Relaxed surfaces of BaZrBi (I4/mmm)

Miller indices refer to the conventional cell with roughly a = 4.6 Å, c = 17.8 Å. A slab's termination, or an adsorbate's site, needn't be the most stable one. Unless it was free, the lattice is the bulk crystal's, which may come from another functional.

A (001) slab (16 Ba, 16 Bi and 16 Zr atoms), relaxed in r2SCAN+rVV10:
48
Lattice="9.1869 0 0 -0.0006 9.1869 0 0 0 32.0233" pbc="T T F"
Ba 4.592 4.592 7.92
Ba 9.185 4.592 7.921
Ba 4.592 9.186 7.921
Ba 9.185 9.185 7.92
Bi 2.296 2.296 9.088
Bi 6.889 6.89 9.088
Bi 6.889 2.296 9.171
Bi 2.296 6.889 9.171
Zr 2.3 0.05 11.237
Zr 0.05 2.3 11.237
Zr 4.543 2.294 11.241
Zr 2.294 4.543 11.241
Zr 6.893 4.643 11.237
Zr 4.643 6.893 11.237
Zr 9.136 6.887 11.241
Zr 6.887 9.137 11.241
Bi 6.902 2.308 13.318
Bi 2.308 6.902 13.318
Bi 2.287 2.287 13.404
Bi 6.88 6.88 13.404
Ba 4.618 0.024 14.566
Ba 0.024 4.618 14.566
Ba 4.576 4.576 14.558
Ba 9.169 9.169 14.558
Ba 2.342 2.342 17.465
Ba 6.893 2.3 17.458
Ba 2.3 6.894 17.458
Ba 6.935 6.935 17.465
Bi 0.037 0.037 18.619
Bi 4.63 4.631 18.619
Bi 4.609 0.016 18.705
Bi 0.015 4.609 18.705
Zr 2.274 0.025 20.786
Zr 6.968 0.03 20.783
Zr 0.024 2.274 20.786
Zr 4.624 2.374 20.783
Zr 2.374 4.624 20.783
Zr 6.867 4.618 20.786
Zr 4.618 6.868 20.786
Zr 0.03 6.968 20.783
Bi 0.028 0.028 22.935
Bi 4.622 0.028 22.853
Bi 0.028 4.622 22.853
Bi 4.621 4.622 22.935
Ba 2.325 2.326 24.103
Ba 6.919 2.325 24.102
Ba 2.325 6.919 24.102
Ba 6.919 6.919 24.103

A (116) slab (24 Ba, 24 Bi and 24 Zr atoms), relaxed in r2SCAN+rVV10 with the first 28 atoms held:
72
Lattice="12.9927 0 0 0 13.6255 0 0 0 29.7182" pbc="T T F"
Ba 3.248 4.376 12.459
Ba 9.745 4.376 12.459
Ba 3.248 13.621 12.699
Ba 9.745 13.621 12.699
Bi 0 5.156 13.326
Bi 6.496 5.156 13.326
Zr 1.588 7.806 13.75
Zr 4.908 7.806 13.75
Zr 8.085 7.806 13.75
Zr 11.405 7.806 13.75
Bi 3.248 10.439 14.067
Bi 9.745 10.439 14.067
Ba 0 2.026 14.794
Ba 6.496 2.026 14.794
Ba 0 11.345 14.924
Ba 6.496 11.345 14.924
Bi 3.248 2.932 15.651
Bi 9.745 2.932 15.651
Zr 1.588 5.564 15.968
Zr 4.908 5.564 15.968
Zr 8.085 5.564 15.968
Zr 11.405 5.564 15.968
Bi 0 8.214 16.392
Bi 6.496 8.214 16.392
Ba 3.248 13.375 17.019
Ba 9.745 13.375 17.019
Ba 3.248 8.994 17.259
Ba 9.745 8.994 17.259
Ba 3.248 9.167 7.908
Ba 9.745 9.167 7.908
Bi 0 9.857 8.685
Bi 6.496 9.857 8.685
Bi 3.248 1.259 9.382
Bi 9.745 1.259 9.382
Zr 1.656 12.306 9.442
Zr 4.84 12.306 9.442
Zr 8.153 12.306 9.442
Zr 11.336 12.306 9.442
Ba 0 2.18 9.626
Ba 6.496 2.18 9.626
Ba 0 6.752 10.202
Ba 6.496 6.752 10.202
Bi 3.248 7.567 11.079
Bi 9.745 7.567 11.079
Zr 1.574 10.17 11.465
Zr 4.922 10.17 11.465
Zr 8.071 10.17 11.465
Zr 11.418 10.17 11.465
Bi 0 12.902 11.917
Bi 6.496 12.902 11.917
Bi 0 0.468 17.801
Bi 6.496 0.468 17.801
Zr 1.574 3.2 18.253
Zr 4.922 3.2 18.253
Zr 8.071 3.2 18.253
Zr 11.418 3.2 18.253
Bi 3.248 5.804 18.639
Bi 9.745 5.804 18.639
Ba 0 6.618 19.516
Ba 6.496 6.618 19.516
Ba 0 11.19 20.092
Ba 6.496 11.19 20.092
Zr 1.656 1.064 20.276
Zr 4.84 1.064 20.276
Zr 8.153 1.064 20.276
Zr 11.336 1.064 20.276
Bi 3.248 12.112 20.336
Bi 9.745 12.112 20.336
Bi 0 3.514 21.033
Bi 6.496 3.514 21.033
Ba 3.248 4.203 21.811
Ba 9.745 4.203 21.811
